Relaxed structures from a DFT study of these cases:
- the Ru-F pair (Ru on Al's site and F off-centre on a vacant Al site) in Al (Fm-3m); 108-site supercell
- Ru on Al's site in Al (Fm-3m); 108-site supercell
- F off-centre on a vacant Al site in Al (Fm-3m); 108-site supercell

They can include metastable forms, forms that only their symmetry keeps from distorting, and reference structures, such as a clean host or a free molecule. Many lattices were held, and may come from another functional. Learned potentials proposed many of the starting structures, and made any amorphous part.

A supercell with Ru in place of Al (107 Al and 1 Ru atoms), relaxed in r2SCAN:
108
Lattice="0 0 11.9621 11.9621 0 0 0 11.9621 0" pbc="T T T"
Al 0.032 0 0
Al 3.955 0 0
Ru 7.975 0 0
Al 6.026 1.949 0
Al 9.924 1.949 0
Al 1.994 1.997 0
Al 0.006 3.994 0
Al 3.981 3.994 0
Al 7.975 4.02 0
Al 1.994 5.981 0
Al 5.978 5.981 0
Al 9.972 5.981 0
Al 7.975 7.943 0
Al 0.006 7.968 0
Al 3.981 7.968 0
Al 1.994 9.965 0
Al 6.026 10.013 0
Al 9.924 10.013 0
Al 6.026 0 1.949
Al 9.924 0 1.949
Al 7.975 1.949 1.949
Al 7.975 10.013 1.949
Al 1.994 0 1.997
Al 4.005 1.979 1.979
Al 11.945 1.979 1.979
Al 1.994 3.992 2.004
Al 5.996 3.97 1.979
Al 9.953 3.97 1.979
Al 0.004 5.981 2.004
Al 3.983 5.981 2.004
Al 7.975 5.981 1.997
Al 1.994 7.97 2.004
Al 5.996 7.992 1.979
Al 9.953 7.992 1.979
Al 4.005 9.983 1.979
Al 11.945 9.983 1.979
Al 0.006 0 3.994
Al 3.981 0 3.994
Al 7.975 0 4.02
Al 1.994 2.004 3.992
Al 5.996 1.979 3.97
Al 9.953 1.979 3.97
Al 3.989 3.986 3.986
Al 7.975 3.994 3.994
Al 11.961 3.986 3.986
Al 1.994 5.981 3.994
Al 5.97 5.981 3.992
Al 9.979 5.981 3.992
Al 3.989 7.976 3.986
Al 7.975 7.968 3.994
Al 11.961 7.976 3.986
Al 1.994 9.958 3.992
Al 5.996 9.983 3.97
Al 9.953 9.983 3.97
Al 1.994 0 5.981
Al 5.978 0 5.981
Al 9.972 0 5.981
Al 0.004 2.004 5.981
Al 3.983 2.004 5.981
Al 7.975 1.997 5.981
Al 1.994 3.994 5.981
Al 5.97 3.992 5.981
Al 9.979 3.992 5.981
Al 0.007 5.981 5.981
Al 3.981 5.981 5.981
Al 7.975 5.981 5.981
Al 1.994 7.968 5.981
Al 5.97 7.97 5.981
Al 9.979 7.97 5.981
Al 0.004 9.958 5.981
Al 3.983 9.958 5.981
Al 7.975 9.965 5.981
Al 7.975 0 7.943
Al 0.006 0 7.968
Al 3.981 0 7.968
Al 1.994 2.004 7.97
Al 5.996 1.979 7.992
Al 9.953 1.979 7.992
Al 3.989 3.986 7.976
Al 7.975 3.994 7.968
Al 11.961 3.986 7.976
Al 1.994 5.981 7.968
Al 5.97 5.981 7.97
Al 9.979 5.981 7.97
Al 3.989 7.976 7.976
Al 7.975 7.968 7.968
Al 11.961 7.976 7.976
Al 1.994 9.958 7.97
Al 5.996 9.983 7.992
Al 9.953 9.983 7.992
Al 1.994 0 9.965
Al 6.026 0 10.013
Al 9.924 0 10.013
Al 7.975 1.949 10.013
Al 4.005 1.979 9.983
Al 11.945 1.979 9.983
Al 1.994 3.992 9.958
Al 5.996 3.97 9.983
Al 9.953 3.97 9.983
Al 0.004 5.981 9.958
Al 3.983 5.981 9.958
Al 7.975 5.981 9.965
Al 1.994 7.97 9.958
Al 5.996 7.992 9.983
Al 9.953 7.992 9.983
Al 4.005 9.983 9.983
Al 7.975 10.013 10.013
Al 11.945 9.983 9.983

A supercell with Ru in place of Al and F in place of Al (106 Al, 1 F and 1 Ru atoms), relaxed in r2SCAN:
108
Lattice="0 0 11.9621 11.9621 0 0 0 11.9621 0" pbc="T T T"
Al 6.003 1.921 0
Al 0.015 4.023 0.003
Al 3.99 3.991 -0.001
Al 8.009 3.995 0.017
Al 1.992 5.987 0.002
Al 9.976 5.987 0.002
Ru 7.833 11.821 0.005
F 10.888 1.13 0.89
Al 7.972 1.946 1.874
Al 11.907 10.014 1.949
Al 9.756 11.921 1.93
Al 1.964 0.025 1.972
Al 4.005 1.975 1.978
Al 2.038 4.032 2.019
Al 5.996 3.961 1.975
Al 9.967 4.012 1.987
Al 0.007 6.014 2.006
Al 3.995 5.998 2.006
Al 7.967 5.983 2.002
Al 1.988 7.985 2
Al 5.978 7.971 1.981
Al 9.943 7.996 1.976
Al 3.983 9.986 1.979
Al 7.917 9.953 1.957
Al 6.002 11.944 1.952
Al 0.081 2.136 2.07
Al 3.978 0 3.988
Al 11.931 0.031 3.955
Al 2.023 2.021 4.018
Al 6.011 1.971 3.954
Al 9.947 1.982 3.954
Al 0.021 4.037 4.033
Al 4.012 3.994 3.995
Al 7.972 3.988 3.997
Al 2.011 6.005 4.009
Al 5.972 5.984 3.996
Al 9.98 5.99 3.992
Al 3.982 7.981 3.991
Al 7.962 7.956 4.004
Al 11.949 7.994 3.977
Al 1.978 9.98 3.977
Al 5.977 9.971 3.984
Al 9.929 9.99 3.962
Al 7.948 11.954 4.03
Al 1.983 0.004 5.971
Al 9.964 0.004 5.977
Al 0.001 2.008 5.978
Al 4.005 2.003 5.992
Al 7.974 1.993 5.985
Al 2.012 4.005 5.997
Al 5.984 3.983 5.992
Al 9.979 3.988 5.986
Al 0.005 6.002 5.989
Al 3.982 5.986 5.988
Al 7.981 5.973 5.989
Al 1.999 7.969 5.977
Al 5.967 7.961 5.989
Al 9.97 7.973 5.986
Al 3.978 9.959 5.977
Al 7.96 9.961 5.99
Al 11.955 9.973 5.968
Al 5.971 11.957 5.986
Al 2.005 9.951 7.948
Al 7.977 0.005 7.957
Al 1.997 2.002 7.965
Al 6.028 1.974 8.021
Al 9.951 1.975 8.01
Al 0.003 3.994 7.966
Al 4.003 3.98 7.983
Al 7.983 3.979 7.991
Al 2.003 5.99 7.963
Al 5.973 5.983 7.969
Al 9.977 5.971 7.983
Al 3.996 7.969 7.969
Al 7.975 7.964 7.972
Al 11.956 7.974 7.963
Al 5.992 9.982 7.984
Al 9.945 9.999 8
Al 0 11.96 7.953
Al 3.992 11.957 7.954
Al 2.005 7.958 9.946
Al 11.948 9.951 9.945
Al 2.021 11.945 9.923
Al 0.002 1.99 9.954
Al 4.008 1.973 9.98
Al 9.978 3.943 10.026
Al 2.013 3.994 9.955
Al 6.013 3.952 9.993
Al 0.002 5.991 9.958
Al 3.996 5.98 9.959
Al 7.975 5.966 9.965
Al 5.997 7.975 9.982
Al 9.947 7.992 9.984
Al 4.006 9.97 9.964
Al 7.956 9.993 10.01
Al 6.014 11.95 10.006
Al 9.912 0.008 10.051
Al 8.046 1.912 10.153
Al 0.084 11.9 11.839
Al 1.998 9.941 11.943
Al 1.993 1.999 11.959
Al 5.987 5.954 11.96
Al 7.963 7.925 11.959
Al 3.987 7.958 11.958
Al 11.96 7.981 11.958
Al 5.982 9.978 11.956
Al 9.896 9.999 11.958
Al 3.94 11.952 11.954

A supercell with Ru in place of Al and F in place of Al (106 Al, 1 F and 1 Ru atoms), relaxed in r2SCAN:
108
Lattice="0 0 11.9621 11.9621 0 0 0 11.9621 0" pbc="T T T"
Al 3.95 0.01 0.002
Al 1.982 2.001 0
Al 6.007 1.968 0.005
Al 9.908 1.975 0
Al 0.002 3.993 0.004
Al 3.991 3.983 0.007
Al 7.965 4.024 0.002
Al 2.017 5.957 0.017
Al 5.973 5.992 0
Al 9.97 5.978 0.003
Al 3.982 7.973 0.004
Al 1.996 9.967 0.003
Al 6 10.029 0
Al 0.082 7.892 0.135
Al 8.038 10.01 1.815
Al 9.926 11.898 1.815
Al 2.004 0.004 2.003
Al 6.028 0.002 1.954
Al 7.972 1.947 1.954
Al 4.003 1.975 1.983
Al 11.932 1.978 1.976
Al 2.006 3.972 2.021
Al 6 3.972 1.983
Al 9.947 3.965 1.984
Al 0.016 5.94 2.043
Al 4.003 5.969 2.021
Al 7.97 5.971 2.003
Al 2.035 7.958 2.043
Al 5.997 8.005 1.976
Al 9.959 7.977 1.999
Al 4.01 9.989 1.984
Al 11.959 9.978 1.999
Al 9.944 1.95 3.944
Al 6.025 9.993 3.944
Al 9.949 9.988 3.948
Al 11.959 0.001 3.987
Al 1.996 2 3.995
Al 5.994 1.981 3.978
Al 3.996 3.979 3.994
Al 7.976 3.985 3.995
Al 11.957 3.972 4
Al 2.009 5.966 4.016
Al 5.975 5.978 3.995
Al 9.979 5.979 3.999
Al 0.004 7.971 4.013
Al 4.003 7.98 4
Al 7.974 7.978 3.987
Al 1.996 9.958 3.999
Al 3.99 11.961 3.995
Al 7.983 11.954 3.992
Al 2.001 0.011 5.965
Al 5.988 0 5.976
Al 9.968 -0.001 5.98
Al 0.001 2.011 5.972
Al 3.989 2.003 5.974
Al 7.974 1.987 5.976
Al 1.998 4.003 5.984
Al 5.971 3.986 5.974
Al 9.972 3.97 5.973
Al 0.001 5.982 5.988
Al 3.972 5.977 5.984
Al 7.964 5.973 5.965
Al 1.993 7.973 5.988
Al 5.964 7.974 5.972
Al 9.974 7.976 5.984
Al -0.001 9.962 5.984
Al 4.005 9.965 5.973
Al 7.975 9.969 5.98
Al 0.009 0.041 7.94
Al 9.962 5.957 7.949
Al 7.934 7.965 7.94
Al 2.018 9.975 7.949
Al 3.998 0.014 7.957
Al 2.005 2.019 7.954
Al 5.992 1.983 7.985
Al 9.946 1.963 8.012
Al 3.985 3.99 7.973
Al 7.961 3.977 7.957
Al 11.949 3.989 7.982
Al 1.982 5.993 7.979
Al 5.956 5.97 7.954
Al 3.986 7.988 7.982
Al 11.941 7.996 7.99
Al 6.011 9.991 8.012
Al 9.947 9.99 8.013
Al 7.978 11.959 7.955
Al 2.028 0.043 9.947
Al 7.932 5.947 9.947
Al 9.824 7.905 9.905
Al 0.07 10.113 9.905
Al 6.01 0.013 10.012
Al 4.005 1.993 9.979
Al 7.961 1.965 10.012
Al 11.934 1.996 9.982
Al 1.989 3.996 9.959
Al 5.982 3.97 9.979
Al 9.943 3.972 9.986
Al 3.979 5.986 9.959
Al 11.94 5.999 9.985
Al 1.976 7.997 9.985
Al 5.979 8.003 9.982
Al 4.003 9.993 9.986
Al 7.983 10.036 10.104
Al 9.901 11.953 10.104
F 10.883 9.054 11.063
Al 0.045 0.021 11.957
Ru 7.873 0.102 11.959
Al 7.953 7.93 11.957

A supercell with Ru in place of Al and F in place of Al (106 Al, 1 F and 1 Ru atoms), relaxed in r2SCAN:
108
Lattice="0 0 11.9621 11.9621 0 0 0 11.9621 0" pbc="T T T"
Al 11.961 3.986 0
Al 1.995 5.983 0.001
Al 6.017 6.022 0.018
Al 9.975 5.959 0.003
Al 3.983 7.976 0.001
Al 11.957 7.971 0.001
F 8.877 8.827 0.902
Al 7.968 1.93 1.943
Al 9.907 11.941 1.932
Al 5.979 0.036 1.955
Al 3.987 1.988 1.982
Al 11.943 1.967 1.978
Al 9.957 3.934 1.982
Al 2.006 3.974 2.009
Al 5.991 3.96 1.98
Al 0.043 5.932 2.022
Al 3.984 5.978 2.003
Al 7.978 5.959 2
Al 1.991 7.964 2.002
Al 5.98 7.995 1.971
Al 3.982 9.986 1.979
Al 11.92 9.955 1.954
Al 7.872 10.095 1.988
Al 1.985 11.958 1.993
Al 10.044 7.831 2.069
Al 9.929 9.955 3.945
Al 3.963 0.013 4.002
Al 7.96 0.015 4.03
Al 1.992 2 3.993
Al 5.981 1.994 3.98
Al 9.953 1.967 3.968
Al 0.013 3.961 4
Al 3.986 3.982 3.991
Al 7.975 3.986 3.986
Al 9.996 5.932 4.03
Al 2.012 5.967 4.007
Al 5.97 5.978 4.001
Al 0.029 7.952 4.016
Al 3.991 7.979 3.981
Al 7.976 7.971 3.982
Al 1.988 9.953 3.986
Al 5.972 9.996 3.984
Al 11.958 11.949 3.983
Al 5.966 0.01 5.987
Al 0.005 2 5.98
Al 3.978 2.014 5.989
Al 7.97 2.006 5.983
Al 2.001 3.988 5.988
Al 5.97 3.992 5.989
Al 9.983 3.974 5.994
Al 0.02 5.967 5.999
Al 3.984 5.982 5.99
Al 7.976 5.983 5.983
Al 2.006 7.965 5.993
Al 5.975 7.973 5.979
Al 9.976 7.964 5.978
Al 3.972 9.958 5.984
Al 7.971 9.962 5.975
Al 11.96 9.953 5.975
Al 1.99 11.96 5.978
Al 9.968 11.958 5.972
Al 0.014 0.013 7.95
Al 7.972 0.002 7.934
Al 3.974 0.005 7.961
Al 2.001 2.014 7.965
Al 5.993 1.988 7.991
Al 9.957 1.988 7.974
Al 0.004 3.982 7.973
Al 3.986 3.981 7.973
Al 7.973 4.008 7.987
Al 2.003 5.982 7.972
Al 5.978 5.985 7.982
Al 9.977 5.978 7.971
Al 4.005 7.976 7.992
Al 7.976 7.976 7.971
Al 11.956 7.979 7.978
Al 1.996 9.958 7.96
Al 5.994 9.986 7.985
Al 9.954 9.986 7.969
Al 2 0.01 9.953
Al 6.018 0.018 10.005
Al 9.93 0.036 9.966
Al 4.003 1.988 9.98
Al 7.969 1.953 10.008
Al 11.954 1.994 9.968
Al 2.002 3.992 9.957
Al 5.994 3.978 9.981
Al 9.955 3.96 9.978
Al 0.014 5.978 9.958
Al 3.994 5.985 9.965
Al 7.993 6.022 10.005
Al 1.992 7.973 9.962
Al 6.047 8.009 10.035
Al 9.946 7.995 9.967
Al 3.997 9.986 9.982
Al 7.969 10.029 9.984
Al 11.959 9.996 9.96
Al 0.042 0.015 11.947
Al 9.963 10.095 11.86
Ru 7.961 11.937 11.949
Al 3.946 0.002 11.959
Al 9.917 1.93 11.956
Al 1.996 2.006 11.957
Al 6.02 1.953 11.956
Al 3.999 4.008 11.96
Al 7.973 4.007 11.961
Al 1.988 9.962 11.958
Al 5.997 10.029 11.956

A supercell with Ru in place of Al and F in place of Al (106 Al, 1 F and 1 Ru atoms), relaxed in r2SCAN:
108
Lattice="0 0 11.9621 11.9621 0 0 0 11.9621 0" pbc="T T T"
Al 2.02 1.997 0
Al 9.845 2.054 0.044
Al 3.994 3.993 0.003
Al 7.945 4.053 0.014
Al 1.995 5.988 0.001
Al 5.971 5.995 0.006
Al 9.968 6.002 0.002
Al 3.998 7.961 0.007
Al 7.976 7.953 0
Al 2.038 9.931 0.017
Al 6.032 10.018 -0.001
Al 3.988 11.954 0.008
Al 0.154 11.908 0.054
Al 6.032 0.001 1.944
Al 9.946 0.024 1.925
Al 7.992 10.032 1.93
Al 4.01 1.978 1.977
Al 7.956 1.955 1.972
Al 11.949 1.98 1.976
Al 1.999 3.994 2.013
Al 5.982 3.983 1.992
Al 9.938 3.994 2
Al 0.001 5.978 1.998
Al 3.991 5.985 2.01
Al 7.96 5.999 2.008
Al 2.009 7.955 2.016
Al 5.998 7.994 1.984
Al 9.953 8.002 1.97
Al 0 9.968 1.994
Al 4.028 9.966 1.996
Al 2.038 11.945 2.032
Al 0.007 0.002 3.985
Al 7.976 0 4.009
Al 1.994 2.005 3.989
Al 5.986 1.982 3.978
Al 9.952 1.978 3.963
Al 3.986 3.986 3.994
Al 7.96 4.006 4.004
Al 11.96 3.986 3.984
Al 1.995 5.981 4.003
Al 5.96 5.989 3.997
Al 9.975 5.994 3.996
Al -0.001 7.969 3.993
Al 3.999 7.967 3.995
Al 7.97 7.969 3.993
Al 2.009 9.946 4.007
Al 5.998 9.978 3.968
Al 9.953 9.992 3.96
Al 3.998 11.955 4.001
Al 1.995 -0.001 5.974
Al 0.002 2 5.975
Al 3.971 2.007 5.992
Al 7.974 1.995 5.976
Al 1.992 3.993 5.988
Al 5.964 3.993 5.982
Al 9.976 3.995 5.969
Al 0.008 5.972 5.99
Al 3.981 5.984 5.978
Al 7.971 5.987 5.975
Al 1.995 7.959 5.981
Al 5.96 7.965 5.973
Al 9.975 7.966 5.968
Al 0.001 9.964 5.985
Al 3.991 9.952 5.977
Al 7.96 9.954 5.963
Al 5.971 11.956 5.967
Al 9.968 11.96 5.96
Al 7.945 11.948 7.909
Al 11.958 0.008 7.962
Al 1.963 1.986 8.005
Al 5.996 1.979 7.988
Al 9.954 1.979 7.967
Al 3.985 3.982 7.98
Al 7.962 3.997 7.965
Al 11.947 3.959 8.003
Al 1.992 5.974 7.969
Al 5.964 5.98 7.969
Al 9.976 5.993 7.968
Al 3.986 7.968 7.976
Al 7.96 7.958 7.956
Al 11.96 7.978 7.976
Al 1.999 9.949 7.968
Al 5.982 9.97 7.979
Al 9.938 9.962 7.968
Al 3.994 11.959 7.969
Al 9.845 11.918 9.908
Al 2.02 0 9.965
Al 6.042 0.001 10.012
Al 4.022 1.972 9.99
Al 7.967 1.962 10.001
Al 1.963 3.957 9.976
Al 5.996 3.974 9.983
Al 9.954 3.995 9.983
Al 0.002 5.987 9.962
Al 3.971 5.97 9.955
Al 7.974 5.986 9.967
Al 1.994 7.973 9.957
Al 5.986 7.984 9.98
Al 9.952 7.999 9.984
Al 4.01 9.986 9.984
Al 7.956 9.99 10.007
Al 11.949 9.986 9.982
F 11.096 1.119 10.843
Ru 8.023 0.02 11.943
Al 9.946 10.037 11.938
Al 6.042 1.95 11.961
Al 11.958 4 11.955
Al 0.007 7.977 11.96

A supercell with Ru in place of Al and F in place of Al (106 Al, 1 F and 1 Ru atoms), relaxed in r2SCAN:
108
Lattice="0 0 11.9621 11.9621 0 0 0 11.9621 0" pbc="T T T"
Al 3.942 0.002 0.005
Al 1.973 1.983 0.013
Al 0.001 3.982 0.003
Al 9.913 10.013 -0.001
Al 11.954 11.933 0.028
Al 6.003 0.008 1.934
Al 9.794 0.055 1.888
Al 7.931 1.989 1.927
Al 0.05 9.85 1.917
Al 7.946 10.011 1.948
Al 3.995 1.975 1.978
Al 11.916 1.956 1.999
Al 1.991 3.987 2.006
Al 5.98 3.98 1.972
Al 9.944 3.969 1.978
Al 0.009 5.953 2.001
Al 3.99 5.962 1.998
Al 7.969 5.983 1.994
Al 2.033 7.934 1.993
Al 5.985 7.991 1.978
Al 9.954 7.976 1.978
Al 4.001 9.983 1.979
Al 1.966 11.935 2.02
F 10.864 10.872 3.087
Al 2.014 2.024 4.007
Al 6.001 1.969 3.962
Al 9.945 1.978 3.969
Al 4.001 3.995 3.987
Al 7.975 3.992 3.992
Al 11.958 3.982 3.99
Al 1.997 5.973 3.995
Al 5.98 5.995 3.992
Al 9.98 5.979 3.99
Al 0.008 7.947 3.987
Al 3.988 7.972 3.987
Al 8.019 8.016 3.975
Al 1.994 9.957 3.992
Al 5.988 9.985 3.965
Al 7.975 11.941 4.001
Al 3.982 11.961 3.995
Al 0.074 0.061 4.126
Al 2.036 0.017 6.023
Al 5.979 0.002 5.976
Al 0.019 2.038 6.022
Al 4.002 2.02 5.996
Al 7.975 2.005 5.978
Al 2.009 4.011 5.998
Al 5.976 3.997 5.979
Al 9.982 3.997 5.982
Al 0.011 5.975 5.986
Al 3.982 5.98 5.985
Al 7.978 5.987 5.977
Al 2.005 7.96 5.986
Al 5.977 7.97 5.98
Al 9.994 8.009 5.953
Al 0.007 9.965 6.012
Al 3.986 9.957 5.987
Al 8.014 9.979 5.95
Al 9.974 11.96 6.002
Al 0.004 0.003 8
Al 3.997 0.008 7.99
Al 7.972 0.004 7.951
Al 2.011 2.02 7.992
Al 5.99 1.985 7.991
Al 9.953 1.974 7.997
Al 0.003 3.994 7.99
Al 3.995 3.997 7.983
Al 7.973 3.996 7.968
Al 2.003 5.972 7.97
Al 5.973 5.976 7.975
Al 9.977 5.991 7.957
Al 0.004 7.966 7.981
Al 3.995 7.976 7.976
Al 7.982 7.977 7.967
Al 1.996 9.957 7.978
Al 6.012 9.984 7.979
Al 9.954 9.989 8.008
Al 0.009 5.964 9.947
Al 2.007 7.953 9.943
Al 1.982 0.001 9.976
Al 6.007 0.005 10
Al 9.908 0.003 10.021
Al 3.993 1.985 9.986
Al 7.957 1.958 9.994
Al 11.934 1.973 9.997
Al 1.995 3.987 9.96
Al 5.983 3.981 9.97
Al 9.947 3.98 9.974
Al 3.991 5.973 9.951
Al 7.972 5.986 9.957
Al 5.996 7.994 9.973
Al 9.959 7.99 9.979
Al 4.01 9.984 9.975
Al 7.968 10.023 10.011
Al 11.939 9.975 9.989
Ru 7.908 0.037 11.904
Al 6.001 1.964 11.946
Al 9.895 1.973 11.944
Al 7.96 4.038 11.949
Al 2.006 5.961 11.948
Al 0.019 7.928 11.929
Al 7.969 7.949 11.946
Al 3.996 7.959 11.949
Al 2.004 9.951 11.942
Al 3.974 3.988 11.956
Al 5.972 5.98 11.953
Al 9.97 5.983 11.96
Al 6.019 10.024 11.957
